Relaxed structures from a DFT study of the reaction Ta-O + NH3 → Ta-NH2 + H-O of one molecule with one Ta-O bond in amorphous Ta2O5

They can include metastable forms, forms that only their symmetry keeps from distorting, and reference structures, such as a clean host or a free molecule. Many lattices were held, and may come from another functional. Learned potentials proposed many of the starting structures, and made any amorphous part.

A cell of the film with the gas or its products, at a minimum along the reaction's path (3 H, 1 N, 75 O and 30 Ta atoms), relaxed in r2SCAN+rVV10:
109
Lattice="11.4141 -0.3485 -0.2164 -0.3485 11.3218 0.1298 -0.2164 0.1297 11.1286" pbc="T T T"
Ta 9.654 8.526 -0.071
O 9.584 10.561 -0.019
O 8.852 4.451 0.115
Ta 0.45 0.183 0.529
Ta 8.607 0.679 0.474
O 10.444 6.978 0.486
O 6.116 5.614 0.606
Ta 5.066 10.028 0.55
O 0.156 3.781 1.017
O 6.911 10.865 0.996
Ta 7.011 3.935 1.138
Ta 10.595 5.083 1.052
O 7.934 2.218 1.283
O 10.375 0.916 1.432
O 5.316 3.112 1.407
O 8.581 8.559 1.492
O 4.704 -0.059 1.813
O 1.6 1.729 1.824
Ta 3.468 2.71 1.801
O 5.206 8.657 1.906
O 2.907 4.431 2.097
O 0.552 10.486 2.217
O 0.694 5.986 2.29
Ta 0.036 2.643 2.583
O 10.037 3.716 2.6
O 9.31 6.13 2.738
O 7.34 4.477 2.853
O 2.235 8.024 2.938
Ta 2.459 6.112 3.013
O 10.871 8.159 3.107
O 4.339 6.45 3.182
Ta 9.01 8.016 3.284
O 3.846 1.955 3.461
Ta 4.62 0.131 3.708
Ta 5.335 8.058 3.678
Ta 1.137 9.406 3.676
O 8.845 9.983 3.842
O 10.751 1.169 3.946
O 7.129 7.637 3.861
O 2.58 10.583 3.929
O 1.019 3.502 3.995
Ta 8.952 4.625 4.007
O 6.294 1.145 4.24
O 5.346 9.904 4.154
O 8.456 2.922 4.707
O 2.068 5.796 4.828
O 10.611 4.852 5.03
Ta 9.742 11.044 5.032
O 0.046 10.352 5.128
O 9.565 7.709 5.272
O 7.987 5.499 5.444
O 4.186 7.967 5.385
Ta 7.121 1.992 5.623
O 1.34 8.26 5.645
Ta 0.799 4.239 5.72
O 4.198 0.097 5.759
O 8.702 0.666 5.967
O 5.724 3.23 6.024
O 2.501 3.365 6.285
Ta 2.896 7.023 6.284
O 4.061 5.484 6.423
Ta 8.712 6.646 6.73
Ta -0.243 8.99 6.692
O 9.86 9.974 6.721
O -0.074 3.113 6.891
Ta 4.17 3.68 6.999
O 6.551 0.69 7.123
O 7.429 7.865 7.139
O 1.115 5.773 7.197
H 0.275 6.326 7.245
O 10.523 7.033 7.433
O 7.968 2.68 7.615
Ta 4.452 11.218 7.553
O 5.251 9.499 7.806
Ta 8.508 0.691 8.018
O 4.321 1.798 8.04
O 10.32 0.832 8.133
O 0.795 9.479 8.141
O 8.397 5.366 8.217
O 2.866 7.232 8.153
O 1.791 1.572 8.514
O 7.684 10.311 8.676
O 2.916 10.706 8.682
Ta 0.263 2.622 8.8
O 4.219 4.32 8.757
Ta 6.633 8.65 8.813
O 5.773 6.835 9.029
O 10.075 3.351 9.187
Ta 8.274 3.789 9.182
O 1.394 4.156 9.191
Ta 1.803 6.028 9.422
Ta 3.31 1.248 9.685
H 10.888 4.631 9.713
O 8.399 8.037 9.688
O 8.155 1.522 9.841
H 10.783 6.277 9.796
Ta 1.692 9.584 9.884
O 6.466 3.948 10.037
Ta 5.107 5.484 10.052
O 1.342 7.763 10.138
O 4.926 0.34 10.234
N -0.121 5.816 10.365
O 0.112 1.789 10.524
O 5.973 9.109 10.49
O 3.266 5.864 10.59
O 2.051 0.07 10.755
O -0.12 9.836 10.772
O 3.155 2.547 10.99
O 3.279 9.339 10.951

A cell of the film after the reaction (3 H, 1 N, 75 O and 30 Ta atoms), relaxed in r2SCAN+rVV10:
109
Lattice="11.4141 -0.3485 -0.2164 -0.3485 11.3218 0.1298 -0.2164 0.1297 11.1286" pbc="T T T"
Ta 9.65 8.523 -0.072
O 9.586 10.559 -0.022
O 8.849 4.437 0.114
Ta 0.448 0.181 0.532
Ta 8.607 0.677 0.474
O 10.42 6.96 0.472
Ta 5.058 10.031 0.55
O 6.128 5.615 0.605
O 0.147 3.768 1.019
O 6.909 10.86 0.983
Ta 7.013 3.932 1.139
Ta 10.597 5.073 1.056
O 7.929 2.209 1.289
O 10.373 0.908 1.438
O 5.315 3.114 1.405
O 8.578 8.559 1.49
O 4.703 -0.051 1.814
O 1.599 1.73 1.829
Ta 3.469 2.707 1.803
O 5.202 8.662 1.906
O 2.905 4.426 2.106
O 0.563 10.495 2.224
O 0.695 5.985 2.282
Ta 0.032 2.636 2.591
O 10.038 3.715 2.607
O 9.311 6.127 2.739
O 7.342 4.473 2.854
O 2.229 8.022 2.936
Ta 2.459 6.112 3.013
O 10.871 8.164 3.095
O 4.337 6.454 3.181
Ta 9.012 8.013 3.282
O 3.847 1.954 3.465
Ta 4.625 0.132 3.71
Ta 5.336 8.061 3.677
Ta 1.139 9.407 3.678
O 8.839 9.98 3.843
O 7.128 7.634 3.855
O 2.593 10.569 3.938
O 10.746 1.164 3.95
O 1.012 3.5 4.002
Ta 8.951 4.627 4.012
O 6.299 1.147 4.239
O 5.357 9.908 4.154
O 8.46 2.923 4.712
O 2.06 5.798 4.826
O 10.607 4.858 5.037
Ta 9.734 11.038 5.035
O 0.041 10.351 5.128
O 9.567 7.702 5.265
O 7.981 5.499 5.447
O 4.19 7.974 5.383
Ta 7.122 1.993 5.624
O 1.342 8.26 5.646
Ta 0.795 4.24 5.725
O 4.199 0.114 5.761
O 8.697 0.663 5.971
O 5.726 3.228 6.028
O 2.497 3.368 6.29
Ta 2.904 7.02 6.278
O 4.072 5.48 6.387
Ta 8.711 6.649 6.728
Ta -0.242 8.99 6.691
O 9.849 9.964 6.717
O -0.079 3.111 6.892
Ta 4.168 3.687 6.995
O 6.549 0.7 7.13
O 7.431 7.872 7.135
O 1.118 5.774 7.202
H 0.28 6.329 7.253
O 10.523 7.037 7.431
O 7.973 2.685 7.617
Ta 4.451 11.227 7.556
O 5.251 9.507 7.792
Ta 8.505 0.696 8.022
O 4.317 1.81 8.047
O 10.318 0.825 8.132
O 2.904 7.204 8.145
O 0.789 9.501 8.136
O 8.398 5.373 8.219
O 1.784 1.562 8.512
O 4.198 4.354 8.745
O 7.674 10.32 8.684
O 2.917 10.707 8.684
Ta 0.26 2.616 8.799
Ta 6.627 8.655 8.808
O 5.782 6.836 9.028
O 10.08 3.36 9.181
Ta 8.277 3.794 9.183
O 1.4 4.144 9.188
Ta 1.824 6.01 9.42
Ta 3.304 1.253 9.686
H 10.913 4.622 9.726
O 8.39 8.049 9.686
O 8.162 1.53 9.846
H 10.812 6.268 9.806
Ta 1.688 9.588 9.881
O 6.459 3.949 10.026
Ta 5.114 5.488 10.053
O 1.346 7.761 10.084
O 4.919 0.343 10.235
N -0.094 5.807 10.377
O 0.104 1.787 10.526
O 5.948 9.109 10.478
O 3.274 5.867 10.608
O 2.043 0.076 10.754
O -0.116 9.823 10.788
O 3.151 2.552 10.991
O 3.262 9.343 10.963

A cell of the film with the gas or its products, at a minimum along the reaction's path (3 H, 1 N, 75 O and 30 Ta atoms), relaxed in r2SCAN+rVV10:
109
Lattice="11.6248 -0.4066 0.183 -0.3969 11.5827 -0.0749 0.1841 -0.0758 10.8159" pbc="T T T"
O 0.185 11.546 0.021
O 11.077 4.815 0.322
O 3.952 11.299 0.394
Ta 5.048 7.701 0.538
O 0.517 7.75 0.467
O 1.191 3.164 0.613
O 7.199 4.094 0.605
N 2.145 5.69 0.57
H 2.548 6.637 0.627
H 2.976 5.11 0.7
O 4.239 3.937 0.751
O 9.773 9.296 0.767
O 5.619 6.003 1.078
Ta 10.178 11.172 1.169
Ta 10.344 7.64 1.288
O 3.204 7.901 1.342
O 3.243 1.855 1.402
O 9.313 3.518 1.398
H 1.625 5.631 1.443
O 1.892 10.257 1.61
Ta 11.232 3.202 1.666
O 10.834 1.399 1.95
O 9.062 6.35 2.041
Ta 1.556 8.478 2.122
O 5.49 8.558 2.132
Ta 3.477 0.096 2.236
O 5.943 2.469 2.259
Ta 7.611 3.255 2.4
O 7.225 11.011 2.44
Ta 4.202 3.268 2.708
O 11.233 8.197 2.837
O 1.443 6.652 3.032
O 9.803 10.74 2.997
O -0.083 4.36 3.103
O 4.473 10.843 3.103
O 2.448 3.843 3.275
O 8.437 1.915 3.449
Ta 6.11 9.797 3.379
O 7.627 4.711 3.472
O 7.694 8.414 3.484
O 2.102 0.301 3.614
O 4.082 1.702 3.817
Ta 8.826 0.132 3.949
O 4.911 4.572 3.853
Ta 8.079 6.639 3.851
O 1.897 9.018 4.005
Ta 1.45 5.236 4.163
O 7.11 10.856 4.934
O 6.526 6.475 4.984
O 9.459 6.556 5.044
O 5.506 9.041 5.084
Ta 2.749 1.183 5.216
O 2.97 5.713 5.184
O 10.051 0.632 5.294
O 0.168 5.469 5.545
Ta 4.884 5.668 5.532
O 1.136 2.059 5.586
Ta 1.273 9.517 5.66
O 2.338 11.121 6.031
O 11.34 10.356 6.116
O 11.387 7.908 6.334
O 8.588 9.207 6.256
O 4.02 2.003 6.447
Ta 6.634 9.481 6.566
O 7.125 2.317 6.728
O 5.231 4.317 6.664
Ta 10.459 5.999 6.713
Ta 11.231 0.861 6.757
O 2.386 8.586 6.815
O 9.072 4.729 6.948
O 4.518 6.969 6.963
O 10.271 2.351 7.312
Ta 10.121 9.251 7.34
O 7.094 11.043 7.483
Ta 5.428 2.543 7.62
O 4.918 9.688 7.651
Ta 8.524 3.087 7.849
O 9.554 7.347 7.848
O 6.912 7.962 7.812
O 10.107 -0.349 7.887
O 0.931 0.909 7.996
Ta 3.675 8.116 8.142
O 11.498 5.565 8.333
O 0.051 9.848 8.483
O 5.332 0.903 8.613
O 6.791 3.672 8.77
O 2.775 10.232 8.924
O 8.41 1.553 9.031
O 2.332 7.043 9.032
O 8.913 9.381 9.071
Ta 1.155 11.21 9.124
Ta 8.503 -0.288 9.19
O 4.468 3.44 9.201
O 1.909 4.121 9.212
Ta 8.057 7.614 9.256
O 9.44 3.897 9.423
Ta 4.675 10.828 9.476
Ta 1.078 5.722 9.58
O 4.896 6.232 9.64
O 2.841 1.212 9.66
O 7.574 5.763 9.777
O 4.516 8.745 9.871
O 6.506 10.728 9.991
Ta 5.797 4.724 10.227
Ta 2.994 2.826 10.435
O 9.699 6.786 10.387
O 7 8.164 10.691
Ta 9.109 4.941 10.849
O 9.467 0.049 10.892

A cell of the film with the gas or its products, at a minimum along the reaction's path (3 H, 1 N, 75 O and 30 Ta atoms), relaxed in r2SCAN+rVV10:
109
Lattice="11.6248 -0.4066 0.183 -0.3969 11.5827 -0.0749 0.1841 -0.0758 10.8159" pbc="T T T"
O 0.207 11.463 0.016
O 11.034 4.87 0.307
O 0.448 7.66 0.35
O 4.319 -0.027 0.426
Ta 4.903 7.646 0.403
O 4.461 3.685 0.601
O 7.221 4.068 0.57
O 9.62 9.29 0.749
O 5.578 5.958 1.01
O 3.047 7.583 1.131
Ta 10.177 11.163 1.126
Ta 10.227 7.646 1.22
Ta 11.279 3.122 1.411
O 9.351 3.509 1.391
H 2.628 5.323 1.372
O 2.97 2.047 1.454
O 2.036 10.104 1.567
H 4.219 5.477 1.708
O 10.839 1.365 1.903
O 9.018 6.39 2.033
N 3.299 5.18 2.13
Ta 1.556 8.329 2.098
O 5.314 8.453 2.059
Ta 3.416 0.087 2.191
O 5.926 2.51 2.302
Ta 7.613 3.259 2.358
O 7.097 10.894 2.392
Ta 4.189 3.268 2.734
O 11.266 8.246 2.664
O 0.419 4.161 2.752
H 3.158 5.953 2.78
O 9.725 10.728 2.941
O 1.284 6.595 3.049
O 4.343 10.716 3.042
O 8.411 1.839 3.328
Ta 5.975 9.676 3.321
O 1.955 0.414 3.427
O 7.603 8.34 3.447
O 7.676 4.696 3.464
O 4.134 1.534 3.656
Ta 8.704 0.058 3.872
O 4.976 4.497 3.93
Ta 8.096 6.607 3.88
O 1.882 8.994 3.928
O 2.557 3.387 4.058
Ta 1.482 5.096 4.17
O 6.96 10.79 4.866
Ta 2.618 1.426 4.973
O 3.01 5.895 4.972
O 9.536 6.534 5.019
O 6.589 6.422 5.057
O 5.45 8.919 5.051
O 9.818 0.506 5.316
O 0.896 2.039 5.497
O 0.19 5.355 5.479
Ta 4.876 5.73 5.518
Ta 1.245 9.625 5.545
O 2.166 11.292 5.79
O 11.234 10.346 6.051
O 8.571 9.181 6.221
O 3.933 2.026 6.331
O 11.409 7.91 6.33
Ta 6.626 9.484 6.488
O 7.035 2.403 6.644
Ta 11.116 0.804 6.679
O 5.12 4.394 6.69
Ta 10.514 6 6.708
O 2.396 8.761 6.701
O 4.423 7.018 6.938
O 9.125 4.747 6.958
O 10.137 2.307 7.207
Ta 10.107 9.216 7.334
O 7.107 11.031 7.427
Ta 5.296 2.578 7.528
O 4.93 9.773 7.593
O 6.864 7.95 7.748
Ta 8.454 3.076 7.778
O 9.547 7.301 7.812
O 9.678 11.18 7.826
O 0.824 0.967 7.962
Ta 3.655 8.297 8.035
O 0.018 5.991 8.138
O 0.056 9.9 8.437
O 5.318 0.946 8.537
O 6.721 3.639 8.742
O 2.778 10.359 8.825
O 8.338 1.548 8.967
O 2.271 7.398 9.031
O 8.87 9.331 9.046
Ta 8.477 -0.289 9.146
O 4.302 3.486 9.054
Ta 1.135 11.306 9.071
Ta 7.973 7.595 9.207
O 9.436 3.84 9.375
Ta 4.645 10.934 9.462
O 2.842 1.289 9.597
O 4.9 6.239 9.576
O 7.584 5.73 9.736
Ta 1.017 6.184 9.725
O 4.458 8.856 9.843
O 6.467 10.755 9.958
O 2.238 4.856 10.119
Ta 5.768 4.68 10.152
O 9.703 6.771 10.326
Ta 2.979 2.878 10.473
O 6.905 8.126 10.625
O 9.496 0.059 10.823
O 1.05 2.838 10.78
Ta 9.122 4.894 10.785

A cell of the film with the gas or its products, at a minimum along the reaction's path (3 H, 1 N, 75 O and 30 Ta atoms), relaxed in r2SCAN+rVV10:
109
Lattice="11.6248 -0.4066 0.183 -0.3969 11.5827 -0.0749 0.1841 -0.0758 10.8159" pbc="T T T"
O 0.681 -0.017 0.299
O 3.945 11.264 0.296
O 10.946 4.766 0.417
N 2.086 5.353 0.414
O 0.48 7.597 0.376
H 2.766 6.114 0.47
Ta 4.983 7.808 0.533
O 7.105 4.138 0.58
O 1.039 3.035 0.727
O 9.751 9.241 0.743
O 4.222 4.017 0.818
O 5.556 6.079 0.984
H 4.121 4.915 1.208
Ta 10.304 7.567 1.245
Ta 10.202 11.09 1.168
O 9.18 3.427 1.345
O 3.173 7.622 1.348
H 1.696 5.334 1.353
O 1.966 10.023 1.645
O 3.339 1.753 1.675
Ta 11.089 3.103 1.736
O 9.006 6.348 2.028
Ta 3.535 -0.087 2.138
O 10.531 1.31 2.11
O 5.401 8.78 2.051
Ta 1.568 8.261 2.173
O 5.894 2.439 2.296
O 7.421 11.064 2.295
Ta 7.527 3.284 2.418
O 11.262 8.059 2.778
Ta 4.141 3.061 2.894
O 1.387 6.431 2.972
O 9.922 10.602 2.99
O 4.656 11.052 3.049
Ta 6.268 9.921 3.295
O 2.361 3.658 3.423
O 11.416 3.837 3.359
O 7.664 8.427 3.359
O 8.355 2.02 3.527
O 7.59 4.758 3.477
O 4.815 4.734 3.599
O 2.379 0.285 3.67
Ta 9.016 0.235 3.809
Ta 8.053 6.663 3.845
O 1.901 8.828 4.057
Ta 1.378 5.093 4.206
O 4.286 1.938 4.355
O 7.345 10.928 4.806
O 6.475 6.544 4.918
O 9.434 6.612 5.049
O 5.605 9.233 5.021
O 10.25 0.681 5.137
O 2.901 5.693 5.164
Ta 2.792 1.145 5.347
Ta 4.839 5.605 5.346
O 1.156 2.028 5.583
O 0.117 5.434 5.599
Ta 1.385 9.436 5.737
O -0.173 10.75 5.991
O 2.439 11.025 6.061
O -0.179 8.312 6.237
O 8.661 9.229 6.245
O 5.173 4.188 6.414
Ta 6.77 9.499 6.504
Ta 11.228 0.894 6.738
O 7.027 2.315 6.737
Ta 10.424 6.019 6.728
O 3.764 1.976 6.824
O 4.597 6.853 6.848
O 9.005 4.781 6.949
O 2.479 8.518 6.928
O 10.18 2.372 7.192
Ta 10.216 9.294 7.4
O 7.029 11.054 7.451
Ta 5.338 2.606 7.662
O 4.913 9.578 7.697
O 10.052 -0.312 7.785
Ta 8.466 3.091 7.772
O 9.558 7.41 7.849
O 6.925 7.967 7.765
O 0.848 1.067 8.04
Ta 3.855 7.921 8.142
O 11.391 5.661 8.397
O 0.011 10.048 8.597
O 5.35 0.998 8.706
O 6.737 3.753 8.713
O 2.768 10.65 8.842
O 8.341 1.591 8.998
O 2.327 7.026 9.036
O 1.621 4.218 9.057
O 8.895 9.422 9.055
Ta 8.512 -0.242 9.181
O 4.401 3.645 9.195
Ta 8.055 7.66 9.23
Ta 1.558 -0.112 9.298
O 9.379 3.877 9.377
Ta 4.705 10.837 9.361
O 4.905 6.376 9.492
O 7.555 5.8 9.726
Ta 0.952 5.957 9.689
O 2.607 1.553 9.825
O 4.346 8.795 9.917
O 6.536 10.768 9.979
Ta 5.814 4.835 10.132
Ta 2.717 3.324 10.311
O 9.676 6.748 10.361
O 6.952 8.197 10.635
O 9.648 0.052 10.732
Ta 9.064 4.885 10.821

A cell of the film after the reaction (3 H, 1 N, 75 O and 30 Ta atoms), relaxed in r2SCAN+rVV10:
109
Lattice="11.6248 -0.4066 0.183 -0.3969 11.5827 -0.0749 0.1841 -0.0758 10.8159" pbc="T T T"
O 0.682 0.035 0.238
N 2.291 5.338 0.307
H 3.009 6.053 0.303
O 3.954 11.277 0.339
H 4.758 2.684 0.435
O 10.979 4.842 0.416
O 0.499 7.615 0.379
O 4.367 3.577 0.544
Ta 4.968 7.776 0.53
O 7.115 4.172 0.597
O 1.104 3.137 0.656
O 9.836 9.264 0.76
O 5.403 5.987 0.95
Ta 10.316 7.571 1.244
Ta 10.227 11.146 1.172
H 2.012 5.29 1.284
O 3.154 7.704 1.322
O 9.22 3.466 1.352
O 1.862 10.057 1.636
Ta 11.148 3.176 1.701
O 3.298 1.699 1.765
O 10.668 1.373 2.03
O 8.985 6.362 2.015
O 5.416 8.647 2.112
Ta 3.487 -0.125 2.178
Ta 1.556 8.27 2.176
O 5.892 2.456 2.309
O 7.329 11.027 2.344
Ta 7.538 3.298 2.398
O 11.243 8.003 2.809
Ta 4.115 3.112 2.87
O 1.441 6.443 2.959
O 9.873 10.664 2.984
O 4.593 10.959 3.092
O 2.34 3.706 3.349
Ta 6.208 9.851 3.332
O 11.416 3.882 3.351
O 7.693 8.434 3.41
O 8.371 1.982 3.459
O 7.617 4.74 3.494
O 4.814 4.757 3.589
O 2.366 0.239 3.735
Ta 8.919 0.2 3.844
Ta 8.073 6.662 3.852
O 1.894 8.858 4.056
Ta 1.375 5.115 4.2
O 4.223 2.007 4.344
O 6.492 6.535 4.911
O 7.245 10.916 4.854
O 9.449 6.611 5.061
O 5.575 9.164 5.063
O 10.156 0.666 5.174
O 2.902 5.646 5.187
Ta 4.851 5.615 5.341
Ta 2.771 1.164 5.368
O 1.128 2.044 5.558
O 0.12 5.459 5.606
Ta 1.374 9.457 5.741
O -0.214 10.762 5.976
O 2.39 11.057 6.127
O 8.632 9.257 6.267
O 5.247 4.185 6.366
O 11.434 7.926 6.426
Ta 6.737 9.528 6.531
Ta 11.213 0.88 6.724
Ta 10.425 6.035 6.738
O 3.782 1.967 6.828
O 7.062 2.32 6.757
O 4.592 6.872 6.831
O 2.488 8.533 6.904
O 9.023 4.782 6.983
O 10.187 2.367 7.214
Ta 10.196 9.298 7.402
O 7.028 11.089 7.48
Ta 5.353 2.631 7.647
O 4.904 9.637 7.691
O 10.059 -0.307 7.826
Ta 8.489 3.088 7.811
O 9.519 7.419 7.84
O 6.894 8.007 7.802
O 0.864 1.064 8.005
Ta 3.879 7.96 8.132
O 11.418 5.773 8.417
O 0.027 10.035 8.572
O 5.345 1.058 8.775
O 6.731 3.69 8.781
O 2.781 10.607 8.882
O 8.381 1.597 9.045
O 4.32 3.818 8.98
O 1.513 4.263 8.964
O 2.352 7.081 9.032
O 8.898 9.424 9.085
Ta 8.507 -0.242 9.198
Ta 1.169 11.456 9.187
Ta 8.039 7.671 9.252
O 9.408 3.903 9.397
O 4.932 6.443 9.444
Ta 4.701 10.874 9.401
O 7.535 5.796 9.716
Ta 0.978 6.012 9.688
O 2.656 1.542 9.764
O 4.4 8.818 9.92
O 6.534 10.76 9.999
Ta 2.679 3.342 10.117
Ta 5.764 4.863 10.1
O 9.648 6.78 10.362
O 6.963 8.163 10.698
O 9.592 0.036 10.798
Ta 9.056 4.916 10.831
